Relaxed crystal structures

CuPt3CrS5 (P3m1), relaxed in r2SCAN+rVV10:
{"group": "P3m1", "cell": {"a": 3.507, "c": 16.311}, "sites": [["Cu", "1a", 0, 0, 0], ["Pt", "1b", "1/3", "2/3", 0.097], ["Pt", "1b", "1/3", "2/3", 0.6906], ["Pt", "1c", "2/3", "1/3", 0.7975], ["Cr", "1b", "1/3", "-1/3", 0.3901], ["S", "1a", 0, 0, 0.6235], ["S", "1a", 0, 0, 0.866], ["S", "1c", "2/3", "1/3", 0.4678], ["S", "1c", "2/3", "1/3", 0.1663], ["S", "1a", 1, 0, 0.3113]]}

CuPt3CrS5 (Imm2), relaxed in r2SCAN+rVV10:
{"group": "Imm2", "cell": {"a": 3.47, "b": 3.469, "c": 30.626}, "sites": [["Cu", "2a", 0, 0, 0], ["S", "2b", 0, 0.5, 0.0466], ["Pt", "2a", 0, 0, 0.5961], ["S", "2b", 0, 0.5, 0.1469], ["Cr", "2a", 0, 0, 0.2001], ["S", "2b", 0, 0.5, 0.253], ["Pt", "2a", 0, 0, 0.8041], ["S", "2b", 0, 0.5, 0.3535], ["Pt", "2a", 0, 0, 0.4031], ["S", "2b", 0, 0.5, 0.4535]]}

CuPt3CrS5 (P1), relaxed in r2SCAN+rVV10:
{"group": "P1", "cell": {"a": 6.125, "b": 3.489, "c": 16.443, "alpha": 87.56, "beta": 91.67, "gamma": 90.31}, "sites": [["Cr", "1a", 0, 0, 0], ["Cr", "1a", 0.5003, 0.5275, 0.0005], ["S", "1a", 0.3377, -0.015, 0.0875], ["S", "1a", 0.8417, 0.4763, 0.0824], ["Cu", "1a", 0.5086, 0.4616, 0.1634], ["Cu", "1a", 0.0994, 0.7006, 0.1742], ["S", "1a", 0.1054, 0.4349, 0.2986], ["S", "1a", 0.6153, 0.4332, 0.2928], ["Pt", "1a", 0.8609, 0.9325, 0.3056], ["Pt", "1a", 0.3747, 0.4183, 0.3961], ["S", "1a", 0.1357, 0.4002, 0.5037], ["S", "1a", 0.6359, 0.3951, 0.5024], ["Pt", "1a", 0.8859, 0.8975, 0.5039], ["Pt", "1a", 0.3952, 0.3763, 0.6083], ["S", "1a", 0.1538, 0.364, 0.7142], ["S", "1a", 0.6538, 0.3443, 0.7144], ["Pt", "1a", 0.9039, 0.8543, 0.7141], ["Pt", "1a", 0.4099, 0.3238, 0.8184], ["S", "1a", 0.655, 0.0472, 0.9216], ["S", "1a", 0.1681, 0.4857, 0.9223]]}

CuPt3CrS5 (P1), relaxed in r2SCAN+rVV10:
{"group": "P1", "cell": {"a": 6.108, "b": 3.485, "c": 65.987, "alpha": 89.38, "beta": 90.43, "gamma": 90.08}, "sites": [["Cr", "1a", 0, 0, 0], ["Cr", "1a", 0.5064, 0.5098, -0.0012], ["S", "1a", 0.3411, 0.9869, 0.0207], ["S", "1a", 0.8386, 0.4901, 0.0205], ["Cu", "1a", 0.509, 0.4672, 0.0398], ["Cu", "1a", 0.1027, 0.7145, 0.0426], ["S", "1a", 0.0944, 0.4728, 0.0737], ["S", "1a", 0.6039, 0.4735, 0.0722], ["Pt", "1a", 0.8494, 0.9731, 0.0753], ["Pt", "1a", 0.358, 0.4717, 0.098], ["S", "1a", 0.1133, 0.4676, 0.1249], ["S", "1a", 0.6131, 0.4664, 0.1245], ["Pt", "1a", 0.8632, 0.967, 0.1248], ["Pt", "1a", 0.3669, 0.4613, 0.1509], ["S", "1a", 0.1195, 0.4561, 0.1774], ["S", "1a", 0.6202, 0.4551, 0.1773], ["Pt", "1a", 0.8699, 0.9556, 0.1775], ["Pt", "1a", 0.3722, 0.45, 0.2036], ["S", "1a", 0.1241, 0.445, 0.23], ["S", "1a", 0.6247, 0.4439, 0.23], ["Pt", "1a", 0.8744, 0.9444, 0.2301], ["Pt", "1a", 0.3764, 0.4389, 0.2563], ["S", "1a", 0.128, 0.434, 0.2826], ["S", "1a", 0.6287, 0.4329, 0.2826], ["Pt", "1a", 0.8784, 0.9334, 0.2827], ["Pt", "1a", 0.3802, 0.428, 0.3089], ["S", "1a", 0.1318, 0.4232, 0.3352], ["S", "1a", 0.6324, 0.4221, 0.3353], ["Pt", "1a", 0.8821, 0.9226, 0.3353], ["Pt", "1a", 0.384, 0.4173, 0.3615], ["S", "1a", 0.1356, 0.4126, 0.3879], ["S", "1a", 0.6362, 0.4115, 0.3879], ["Pt", "1a", 0.8859, 0.912, 0.388], ["Pt", "1a", 0.3878, 0.4068, 0.4142], ["S", "1a", 0.1394, 0.4021, 0.4405], ["S", "1a", 0.6401, 0.401, 0.4405], ["Pt", "1a", 0.8898, 0.9015, 0.4406], ["Pt", "1a", 0.3917, 0.3963, 0.4668], ["S", "1a", 0.1434, 0.3916, 0.4931], ["S", "1a", 0.644, 0.3906, 0.4932], ["Pt", "1a", 0.8937, 0.8911, 0.4932], ["Pt", "1a", 0.3957, 0.3859, 0.5195], ["S", "1a", 0.1473, 0.3812, 0.5458], ["S", "1a", 0.648, 0.3801, 0.5458], ["Pt", "1a", 0.8977, 0.8807, 0.5459], ["Pt", "1a", 0.3995, 0.3755, 0.5721], ["S", "1a", 0.1509, 0.3712, 0.5984], ["S", "1a", 0.6515, 0.3694, 0.5985], ["Pt", "1a", 0.9012, 0.8703, 0.5985], ["Pt", "1a", 0.4024, 0.3649, 0.6248], ["S", "1a", 0.1531, 0.3672, 0.6509], ["S", "1a", 0.6524, 0.3514, 0.6513], ["Pt", "1a", 0.9028, 0.8598, 0.6508], ["Pt", "1a", 0.4008, 0.344, 0.6772], ["S", "1a", 0.6326, 0.0777, 0.7034], ["S", "1a", 0.1459, 0.5346, 0.7026], ["Cr", "1a", 0.9775, 0.0582, 0.7216], ["Cr", "1a", 0.4703, 0.5634, 0.7228], ["S", "1a", 0.3063, 0.0558, 0.7445], ["S", "1a", 0.8114, 0.5541, 0.7435], ["Cu", "1a", 0.9746, 0.0486, 0.7625], ["Cu", "1a", 0.4829, 0.5552, 0.7628], ["S", "1a", 0.9827, 0.0434, 0.7957], ["S", "1a", 0.4841, 0.5436, 0.7958], ["Cr", "1a", 0.3168, 0.0395, 0.8145], ["Cr", "1a", 0.8172, 0.5395, 0.8145], ["S", "1a", 0.6518, 0.0347, 0.8364], ["S", "1a", 0.1519, 0.5347, 0.8363], ["Cu", "1a", 0.3219, 0.0311, 0.855], ["Cu", "1a", 0.822, 0.531, 0.8551], ["S", "1a", 0.3262, 0.0251, 0.8881], ["S", "1a", 0.8265, 0.5251, 0.8881], ["Cr", "1a", 0.6599, 0.021, 0.9068], ["Cr", "1a", 0.1599, 0.5211, 0.9069], ["S", "1a", 0.9955, 0.0156, 0.9287], ["S", "1a", 0.4944, 0.5157, 0.9287], ["Cu", "1a", 0.6663, 0.01, 0.9472], ["Cu", "1a", 0.1646, 0.5103, 0.9476], ["S", "1a", 0.6711, 0.0107, 0.9802], ["S", "1a", 0.1683, 0.5054, 0.9807]]}

CuPt3CrS5 (P-1), relaxed in r2SCAN+rVV10:
{"group": "P-1", "cell": {"a": 6.117, "b": 3.492, "c": 65.831, "alpha": 88.74, "beta": 87.37, "gamma": 89.47}, "sites": [["Pt", "1a", 0, 0, 0], ["S", "2i", 0.2018, 0.7133, 0.0261], ["S", "2i", 0.7258, 0.1855, 0.0246], ["Cr", "2i", 0.5459, 0.703, 0.0437], ["Cr", "2i", 0.0329, 0.2014, 0.0456], ["S", "2i", 0.8569, 0.6934, 0.0672], ["S", "2i", 0.3647, 0.1949, 0.0655], ["Cu", "2i", 0.5141, 0.6828, 0.0848], ["Cu", "2i", 0.025, 0.1856, 0.0856], ["S", "2i", 0.5053, 0.6699, 0.118], ["S", "2i", 0.0046, 0.1646, 0.1187], ["Cr", "2i", 0.8244, 0.6572, 0.1379], ["Cr", "2i", 0.3313, 0.1675, 0.1368], ["S", "2i", 0.1526, 0.6426, 0.1587], ["S", "2i", 0.6506, 0.1464, 0.1582], ["Cu", "2i", 0.3088, 0.1227, 0.1778], ["Cu", "2i", 0.898, 0.3702, 0.1806], ["S", "2i", 0.8767, 0.1083, 0.2115], ["S", "2i", 0.3874, 0.1184, 0.2102], ["Pt", "2i", 0.6308, 0.613, 0.2133], ["Pt", "2i", 0.1257, 0.1067, 0.236], ["S", "2i", 0.8648, 0.093, 0.2628], ["S", "2i", 0.3655, 0.1003, 0.2625], ["Pt", "2i", 0.6151, 0.5966, 0.2628], ["Pt", "2i", 0.1036, 0.0856, 0.289], ["S", "2i", 0.8407, 0.0711, 0.3155], ["S", "2i", 0.3421, 0.0783, 0.3154], ["Pt", "2i", 0.5914, 0.5746, 0.3155], ["Pt", "2i", 0.0787, 0.0639, 0.3418], ["S", "2i", 0.8152, 0.0495, 0.3682], ["S", "2i", 0.3165, 0.0567, 0.3682], ["Pt", "2i", 0.5658, 0.5531, 0.3682], ["Pt", "2i", 0.0528, 0.0424, 0.3945], ["S", "2i", 0.789, 0.0282, 0.4209], ["S", "2i", 0.2903, 0.0354, 0.4209], ["Pt", "2i", 0.5396, 0.5318, 0.4209], ["Pt", "2i", 0.0265, 0.0212, 0.4473], ["S", "2i", 0.7626, 0.007, 0.4736], ["S", "2i", 0.2639, 0.0142, 0.4736], ["Pt", "2i", 0.5132, 0.5106, 0.4736], ["Pt", "1b", 0, 0, 0.5]]}

CuPt3CrS5 (C2/m), relaxed in r2SCAN+rVV10:
{"group": "C2/m", "cell": {"a": 29.442, "b": 3.481, "c": 6.993, "beta": 95.85}, "sites": [["Pt", "2a", 0, 0, 0], ["Pt", "2d", 0, 0.5, 0.5], ["Pt", "4i", 0.1031, 0, 0.2832], ["Pt", "4i", 0.6033, 0, 0.7814], ["S", "4i", 0.0264, 0, 0.3232], ["S", "4i", 0.0772, 0, 0.9606], ["S", "4i", 0.1304, 0, 0.6036], ["S", "4i", 0.1783, 0, 0.2175], ["S", "4i", 0.2291, 0, 0.8236], ["Cr", "4i", 0.6973, 0, 0.0053], ["Cu", "4i", 0.214, 0, 0.5136]]}

CuPt3CrS5 (C2/m), relaxed in r2SCAN+rVV10:
{"group": "C2/m", "cell": {"a": 59.964, "b": 3.479, "c": 7.012, "beta": 98.96}, "sites": [["Pt", "4i", 0.0256, 0, 0.1554], ["Pt", "4i", 0.0766, 0, 0.4661], ["Pt", "4i", 0.1275, 0, 0.774], ["Pt", "4i", 0.5255, 0, 0.6552], ["Pt", "4i", 0.5767, 0, 0.9664], ["Pt", "4i", 0.6272, 0, 0.2718], ["S", "4i", 0.0384, 0, 0.484], ["S", "4i", 0.0127, 0, 0.8269], ["S", "4i", 0.0896, 0, 0.7948], ["S", "4i", 0.0638, 0, 0.1378], ["S", "4i", 0.1148, 0, 0.4462], ["S", "4i", 0.1404, 0, 0.1002], ["S", "4i", 0.1652, 0, 0.7339], ["S", "4i", 0.1893, 0, 0.3497], ["S", "4i", 0.7127, 0, 0.711], ["S", "4i", 0.7357, 0, 0.3141], ["Cr", "4i", 0.6754, 0, 0.5319], ["Cr", "4i", 0.2262, 0, 0.523], ["Cu", "4i", 0.1809, 0, 0.0392], ["Cu", "4i", 0.7171, 0, 1.0218]]}

CuPt3CrS5 (P-1), relaxed in r2SCAN+rVV10:
{"group": "P-1", "cell": {"a": 3.505, "b": 6.127, "c": 32.83, "alpha": 92.33, "beta": 92.31, "gamma": 91.76}, "sites": [["Cu", "2i", 0.1338, 0.6274, 0.1763], ["Cu", "2i", 0.1757, 1.0048, 0.8224], ["Pt", "1a", 0, 0, 0], ["Pt", "1b", 0, 0, 0.5], ["Pt", "2i", 0.0407, 0.025, 0.6056], ["Pt", "2i", 0.0846, 0.0517, 0.7117], ["Pt", "2i", 0.3888, 0.4302, 0.242], ["Pt", "2i", 0.439, 0.4618, 0.3416], ["Pt", "2i", 0.4797, 0.4877, 0.4473], ["Cr", "2i", 0.1801, 0.9326, 0.9077], ["Cr", "2i", 0.3115, 0.5831, 0.0872], ["S", "2i", 0.0086, 0.2633, 0.5527], ["S", "2i", 0.0321, 0.7614, 0.5529], ["S", "2i", 0.049, 0.2886, 0.6581], ["S", "2i", 0.0731, 0.7875, 0.6587], ["S", "2i", 0.1022, 0.324, 0.7612], ["S", "2i", 0.1262, 0.8159, 0.7637], ["S", "2i", 0.1782, 0.5789, 0.8735], ["S", "2i", 0.1716, 0.2571, 0.9518], ["S", "2i", 0.3031, 0.2156, 0.0531], ["S", "2i", 0.3212, 0.905, 0.1345]]}
